Relaxed crystal structures

SnSiC2 (Pna21), relaxed in r2SCAN+rVV10:
{"group": "Pna2_1", "cell": {"a": 5.699, "b": 6.626, "c": 5.425}, "sites": [["Si", "4a", 0.075, 0.1253, 0], ["Sn", "4a", 0.0906, 0.6236, 0], ["C", "4a", 0.0595, 0.1018, 0.3486], ["C", "4a", 0.1063, 0.6488, 0.4016]]}
